Relaxed crystal structures

BaTiO3 (Amm2), relaxed in r2SCANh:
{"group": "Amm2", "cell": {"a": 3.95, "b": 5.705, "c": 5.74}, "sites": [["Ba", "2a", 0, 0, 0], ["Ti", "2b", 0.5, 0, 0.484], ["O", "2a", 0, 0, 0.5186], ["O", "4e", 0.5, 0.2425, 0.2719]]}

NaBiO3 (R-3), relaxed in r2SCANh:
{"group": "R-3", "cell": {"a": 5.558, "c": 15.872}, "sites": [["Na", "6c", 0, 0, 0.1389], ["Bi", "6c", 0, 0, 0.3431], ["O", "18f", 0.0163, 0.3869, 0.926]]}

CdTiO3 (R-3), relaxed in r2SCANh:
{"group": "R-3", "cell": {"a": 5.23, "c": 14.843}, "sites": [["Cd", "6c", 0, 0, 0.1368], ["Ti", "6c", 0, 0, 0.3503], ["O", "18f", 0.0111, 0.3896, 0.926]]}

MgGeO3 (R-3), relaxed in r2SCANh:
{"group": "R-3", "cell": {"a": 4.925, "c": 13.709}, "sites": [["Mg", "6c", 0, 0, 0.1416], ["Ge", "6c", 0, 0, 0.3461], ["O", "18f", 0.0174, 0.376, 0.9228]]}

NaNbO3 (R3c), relaxed in r2SCANh:
{"group": "R3c", "cell": {"a": 5.474, "c": 13.742}, "sites": [["Na", "6a", 0, 0, 0], ["Nb", "6a", 0, 0, 0.2397], ["O", "18b", 0.0997, 0.3365, 0.3064]]}

LiTaO3 (R3c), relaxed in r2SCANh:
{"group": "R3c", "cell": {"a": 5.124, "c": 13.772}, "sites": [["Li", "6a", 0, 0, 0], ["Ta", "6a", 0, 0, 0.2168], ["O", "18b", 0.0472, 0.3438, 0.2856]]}

LaAlO3 (Pm-3m), relaxed in r2SCANh:
{"group": "Pm-3m", "cell": {"a": 3.779}, "sites": [["La", "1a", 0, 0, 0], ["Al", "1b", 0.5, 0.5, 0.5], ["O", "3c", 0, 0.5, 0.5]]}

ScBO3 (R-3c), relaxed in r2SCANh:
{"group": "R-3c", "cell": {"a": 4.752, "c": 15.284}, "sites": [["Sc", "6b", 0, 0, 0], ["B", "6a", 0, 0, 0.25], ["O", "18e", 0.2892, 0, 0.25]]}

MgSnO3 (R-3), relaxed in r2SCANh:
{"group": "R-3", "cell": {"a": 5.248, "c": 14.065}, "sites": [["Mg", "6c", 0, 0, 0.1434], ["Sn", "6c", 0, 0, 0.3522], ["O", "18f", 0.03, 0.3691, 0.9182]]}

KSbO3 (R-3), relaxed in r2SCANh:
{"group": "R-3", "cell": {"a": 5.376, "c": 18.278}, "sites": [["K", "6c", 0, 0, 0.1418], ["Sb", "6c", 0, 0, 0.336], ["O", "18f", 0.0048, 0.3996, 0.9382]]}
